Relaxed point defects in MgGeO3 (Cmcm)

Each is one defect in a periodic cell, named by the atoms that it adds and removes. Nearby atoms may have rearranged, and its site needn't be the most stable one. Unless it was free, the lattice is the bulk crystal's, which may come from another functional.

One interstitial O atom (Ge24Mg24O73), loosely relaxed in r2SCAN:
121
Lattice="8.4284 0 -6.9308 8.4284 0 6.9308 0 -9.3411 -6.9308" pbc="T T T"
O 7.028 -8.103 -10.802
O 9.825 -8.108 -10.791
Ge 5.61 -9.314 -10.38
O 8.41 -5.901 -9.976
O 11.242 -8.558 -8.65
O 14.022 -8.559 -8.65
O 5.654 -8.494 -8.662
Mg 7.045 -7.054 -8.718
Mg 9.846 -7.089 -8.662
O 7.017 -3.887 -8.653
O 9.816 -3.897 -8.664
O 8.442 -8.528 -8.641
Mg 4.204 -7.1 -8.633
Mg 12.633 -7.093 -8.595
Mg 8.416 -2.418 -8.551
O 8.423 -5.9 -7.358
O 11.236 -5.92 -7.356
O 5.601 -5.912 -7.337
Ge 2.675 -9.288 -6.919
Ge 5.749 -9.272 -6.922
Ge 8.499 -9.302 -6.894
Ge 16.773 -9.311 -6.893
Ge 4.2 -4.681 -6.923
Ge 7.011 -4.686 -6.926
Ge 9.825 -4.695 -6.918
Ge 12.628 -4.66 -6.907
O 4.206 -8.22 -6.547
O 1.346 -8.065 -6.465
O 7.071 -8.055 -6.458
O 9.869 -8.09 -6.487
O 12.635 -8.11 -6.493
O 15.404 -8.089 -6.489
O 5.605 -3.453 -6.498
O 8.407 -3.45 -6.509
O 11.193 -3.533 -6.415
Mg 9.806 -2.228 -5.301
Mg 11.226 -6.913 -5.195
Mg 14.039 -6.91 -5.176
O 1.392 -5.462 -5.193
O 4.202 -5.485 -5.191
O 7.016 -5.464 -5.191
O 9.808 -5.478 -5.18
O 12.63 -5.479 -5.175
O 15.452 -5.469 -5.183
Mg 7.012 -2.242 -5.21
O 5.608 -0.773 -5.182
O 11.213 -0.776 -5.183
Mg 2.784 -6.923 -5.136
Mg 5.621 -6.919 -5.145
Mg 8.418 -6.924 -5.125
O 8.39 -0.767 -5.15
Mg 12.626 -2.251 -5.048
O 4.203 -8.112 -3.892
O 7.009 -8.11 -3.86
O 9.808 -8.106 -3.865
O 12.631 -8.092 -3.866
O 2.802 -3.458 -3.896
O 5.605 -3.462 -3.902
O 8.412 -3.444 -3.895
O 11.238 -3.432 -3.847
O 14.022 -3.43 -3.847
Ge 11.224 -9.319 -3.455
Ge 1.369 -4.682 -3.47
Ge 4.2 -4.721 -3.469
Ge 7.038 -4.689 -3.468
Ge 9.827 -4.651 -3.467
Ge 15.435 -4.645 -3.469
Ge 11.222 -0.001 -3.451
Ge 12.631 -4.689 -3.446
Ge 8.419 -0.008 -3.425
O 2.784 -5.919 -3.05
O 4.2 -1.216 -3.084
O 5.619 -5.917 -3.05
O 8.424 -5.908 -3.04
O 11.217 -5.897 -3.028
O 14.047 -5.895 -3.031
O 6.992 -1.225 -3.011
O 9.819 -1.224 -3.002
O 12.63 -1.235 -3.04
Mg 2.77 -2.507 -2.056
Mg 5.635 -2.517 -2.087
Mg 9.799 -7.069 -1.78
O 8.397 -8.537 -1.707
O 11.197 -8.518 -1.726
Mg 6.993 -7.093 -1.717
O 4.202 -3.912 -1.747
O 7.017 -3.896 -1.734
O 9.814 -3.886 -1.722
O 12.63 -3.895 -1.713
Mg 11.222 -2.434 -1.739
Mg 14.038 -2.435 -1.729
Mg 8.416 -2.413 -1.612
O 3.519 -1.466 -0.568
O 4.939 -1.427 -0.644
O 5.597 -5.914 -0.425
O 8.408 -5.901 -0.423
O 11.23 -5.915 -0.409
O 1.232 -1.191 -0.358
O 7.194 -1.178 -0.36
O 9.875 -1.227 -0.387
O 12.636 -1.243 -0.405
O 15.397 -1.23 -0.389
Ge 7.001 -4.687 0.013
Ge 9.82 -4.687 0.003
Ge 11.254 -0.002 0.013
Ge 14.02 -0.001 0.014
O 11.226 -3.453 0.434
O 8.424 -3.447 0.42
O 5.624 -3.52 0.512
Mg 7.022 -2.218 1.637
Mg 9.82 -2.24 1.703
Mg 12.63 -2.231 1.687
O 5.611 -0.775 1.738
O 11.227 -0.774 1.747
Mg 8.415 -6.919 1.782
O 8.448 -0.763 1.782
O 8.421 -3.438 3.034
Ge 5.61 -0.001 3.478
Ge 8.413 -0.013 3.508
O 7.009 -1.228 3.921
O 9.84 -1.226 3.924

One interstitial O atom (Ge24Mg24O73, charge +2), loosely relaxed in r2SCAN:
121
Lattice="8.4284 0 -6.9308 8.4284 0 6.9308 0 -9.3411 -6.9308" pbc="T T T"
Mg 8.396 -6.835 -11.687
O 7.044 -8.126 -10.844
O 9.834 -8.118 -10.786
O 8.434 -5.881 -9.922
O 5.66 -8.601 -8.705
O 8.435 -8.579 -8.669
O 11.232 -8.58 -8.671
O 14.009 -8.601 -8.707
Mg 4.257 -7.143 -8.663
Mg 7.029 -7.116 -8.59
Mg 9.834 -7.117 -8.555
Mg 12.64 -7.117 -8.586
O 7.018 -3.896 -8.642
O 5.631 -5.918 -7.328
O 8.437 -5.898 -7.328
O 11.23 -5.898 -7.328
Ge 4.231 -4.68 -6.907
Ge 7.032 -4.662 -6.908
Ge 9.834 -4.654 -6.906
Ge 12.635 -4.661 -6.905
O 4.361 -8.18 -6.579
O 15.303 -8.185 -6.579
O 7.069 -8.139 -6.537
O 9.834 -8.128 -6.526
O 12.597 -8.137 -6.538
O 5.613 -3.462 -6.476
O 8.435 -3.431 -6.488
O 11.232 -3.429 -6.488
O 0.747 -7.816 -6.309
O 2.073 -7.815 -6.331
Mg 5.613 -6.955 -5.302
Mg 14.055 -6.955 -5.313
Mg 8.424 -6.937 -5.251
Mg 11.245 -6.94 -5.242
O 1.406 -5.45 -5.168
O 4.213 -5.474 -5.183
O 7.02 -5.477 -5.187
O 9.834 -5.466 -5.185
O 12.648 -5.478 -5.187
O 15.455 -5.475 -5.183
Mg 9.833 -2.216 -5.24
O 8.405 -0.775 -5.221
Mg 7.012 -2.278 -5.15
Mg 12.653 -2.273 -5.136
Mg 2.844 -6.836 -4.76
O 4.197 -8.127 -3.915
O 7.027 -8.129 -3.907
O 9.833 -8.129 -3.899
O 12.642 -8.13 -3.908
O 5.628 -3.452 -3.858
O 8.415 -3.454 -3.868
O 11.252 -3.454 -3.869
O 14.038 -3.453 -3.86
O 2.827 -3.442 -3.859
Ge 7.022 -4.704 -3.457
Ge 12.645 -4.704 -3.456
Ge 9.834 -4.648 -3.477
Ge 5.621 -0.009 -3.502
Ge 8.427 -0.025 -3.458
Ge 11.242 -0.025 -3.46
Ge 4.242 -4.674 -3.43
Ge 15.424 -4.673 -3.432
Ge 1.406 -4.627 -3.43
O 7.025 -1.254 -3.076
O 12.644 -1.255 -3.079
O 4.212 -1.248 -3.068
O 9.834 -1.25 -3.082
O 2.806 -5.882 -2.99
O 5.618 -5.918 -3.017
O 8.439 -5.915 -3.043
O 11.227 -5.916 -3.044
O 14.05 -5.917 -3.015
Mg 9.833 -7.115 -2.03
Mg 2.835 -2.436 -1.811
Mg 5.629 -2.443 -1.767
Mg 14.037 -2.441 -1.765
Mg 16.832 -2.439 -1.815
O 8.426 -8.565 -1.738
O 11.241 -8.564 -1.741
Mg 6.985 -7.142 -1.746
O 1.405 -3.858 -1.71
O 4.22 -3.896 -1.709
O 7.026 -3.917 -1.715
O 9.833 -3.899 -1.723
O 12.642 -3.917 -1.714
Mg 8.428 -2.45 -1.749
Mg 11.239 -2.449 -1.744
O 8.441 -5.913 -0.507
O 11.233 -5.911 -0.512
O 4.27 -1.306 -0.472
O 15.396 -1.308 -0.469
O 5.607 -5.918 -0.397
O 7.064 -1.278 -0.449
O 9.834 -1.266 -0.439
O 12.602 -1.278 -0.449
O 1.404 -1.085 -0.376
Ge 2.965 -0.072 -0.056
Ge 16.699 -0.072 -0.054
Ge 7.008 -4.685 0.021
Ge 9.834 -4.685 0.011
Ge 5.695 -0.057 -0.032
Ge 13.966 -0.057 -0.034
Ge 8.451 -0.033 -0.013
Ge 11.217 -0.035 -0.012
O 8.431 -3.48 0.438
O 11.235 -3.479 0.438
O 5.628 -3.463 0.455
Mg 7.033 -2.277 1.748
Mg 9.833 -2.271 1.699
O 2.83 -0.772 1.708
O 5.639 -0.822 1.711
O 8.439 -0.813 1.718
O 11.226 -0.813 1.719
O 14.028 -0.822 1.712
Mg 12.633 -2.273 1.757
O 8.413 -3.443 3.072
Ge 5.619 -0.011 3.431
Ge 8.423 -0.025 3.441
Ge 11.245 -0.024 3.442
O 7.027 -1.247 3.864
O 9.833 -1.242 3.894

One interstitial O atom (Ge24Mg24O73, charge +1, atomic moments summing to 0.9 μB), loosely relaxed in r2SCAN:
121
Lattice="8.4284 0 -6.9308 8.4284 0 6.9308 0 -9.3411 -6.9308" pbc="T T T"
Mg 8.394 -6.827 -11.707
O 7.046 -8.128 -10.846
O 9.835 -8.122 -10.776
O 8.43 -5.886 -9.928
O 2.81 -8.56 -8.661
O 5.653 -8.593 -8.704
O 8.432 -8.579 -8.668
O 11.235 -8.579 -8.667
O 14.014 -8.594 -8.705
O 7.014 -3.897 -8.65
Mg 4.241 -7.126 -8.632
Mg 7.025 -7.11 -8.601
Mg 9.834 -7.116 -8.563
Mg 12.643 -7.111 -8.595
O 5.628 -5.918 -7.33
O 8.432 -5.9 -7.337
O 11.236 -5.898 -7.337
Ge 4.212 -4.685 -6.919
Ge 7.024 -4.663 -6.915
Ge 9.834 -4.66 -6.915
Ge 12.645 -4.661 -6.912
O 4.363 -8.186 -6.572
O 15.303 -8.189 -6.573
O 7.069 -8.134 -6.535
O 9.834 -8.122 -6.521
O 12.598 -8.134 -6.534
O 5.605 -3.462 -6.489
O 8.433 -3.432 -6.505
O 11.235 -3.431 -6.505
O 0.741 -7.869 -6.277
O 2.069 -7.874 -6.288
Mg 5.613 -6.946 -5.314
Mg 14.054 -6.947 -5.319
Mg 8.423 -6.921 -5.222
Mg 11.244 -6.922 -5.218
O 1.406 -5.453 -5.156
O 4.219 -5.468 -5.178
O 7.017 -5.471 -5.196
O 9.834 -5.459 -5.202
O 12.651 -5.471 -5.194
O 15.449 -5.468 -5.179
Mg 9.833 -2.231 -5.239
O 8.399 -0.8 -5.216
Mg 7.006 -2.285 -5.137
Mg 12.66 -2.282 -5.131
Mg 2.846 -6.827 -4.775
O 4.194 -8.128 -3.914
O 7.028 -8.129 -3.907
O 9.834 -8.128 -3.89
O 12.639 -8.13 -3.907
O 8.416 -3.452 -3.881
O 11.252 -3.451 -3.882
O 2.828 -3.441 -3.861
O 5.629 -3.448 -3.867
O 14.037 -3.449 -3.866
Ge 7.027 -4.704 -3.458
Ge 9.834 -4.652 -3.484
Ge 12.639 -4.705 -3.457
Ge 5.617 -0.006 -3.498
Ge 8.426 -0.03 -3.463
Ge 11.241 -0.029 -3.461
Ge 4.248 -4.673 -3.438
Ge 15.419 -4.674 -3.44
Ge 1.406 -4.631 -3.438
O 8.442 -5.919 -3.073
O 11.224 -5.919 -3.072
O 9.833 -1.253 -3.074
O 12.649 -1.25 -3.069
O 4.21 -1.247 -3.063
O 7.018 -1.25 -3.068
O 2.81 -5.885 -2.996
O 5.623 -5.917 -3.018
O 14.044 -5.917 -3.017
Mg 9.834 -7.088 -2.007
Mg 2.835 -2.444 -1.807
Mg 5.633 -2.443 -1.771
Mg 14.034 -2.445 -1.769
Mg 16.832 -2.446 -1.813
O 8.429 -8.561 -1.731
Mg 6.999 -7.127 -1.709
O 1.405 -3.865 -1.72
O 4.225 -3.896 -1.718
O 7.025 -3.907 -1.727
O 9.833 -3.898 -1.737
O 12.641 -3.907 -1.725
Mg 8.431 -2.454 -1.741
Mg 11.236 -2.454 -1.739
O 8.424 -5.889 -0.483
O 11.245 -5.89 -0.485
O 4.274 -1.307 -0.472
O 15.393 -1.309 -0.472
O 5.611 -5.919 -0.399
O 7.067 -1.27 -0.441
O 9.834 -1.258 -0.436
O 12.6 -1.272 -0.444
O 1.405 -1.099 -0.374
Ge 7.027 -4.686 0.01
Ge 9.835 -4.709 0.002
Ge 2.963 -0.083 -0.045
Ge 5.698 -0.054 -0.031
Ge 13.968 -0.055 -0.032
Ge 16.703 -0.084 -0.047
Ge 8.452 -0.026 -0.007
Ge 11.216 -0.027 -0.006
O 5.636 -3.461 0.442
O 8.44 -3.469 0.434
O 11.227 -3.469 0.435
Mg 7.037 -2.279 1.736
Mg 9.833 -2.279 1.677
Mg 12.629 -2.278 1.746
O 2.839 -0.797 1.715
O 5.642 -0.823 1.715
O 8.443 -0.811 1.722
O 11.224 -0.812 1.724
O 14.026 -0.824 1.715
O 8.412 -3.442 3.068
Ge 5.622 -0.007 3.433
Ge 8.422 -0.023 3.448
Ge 11.246 -0.022 3.45
O 7.03 -1.247 3.868
O 9.833 -1.24 3.901
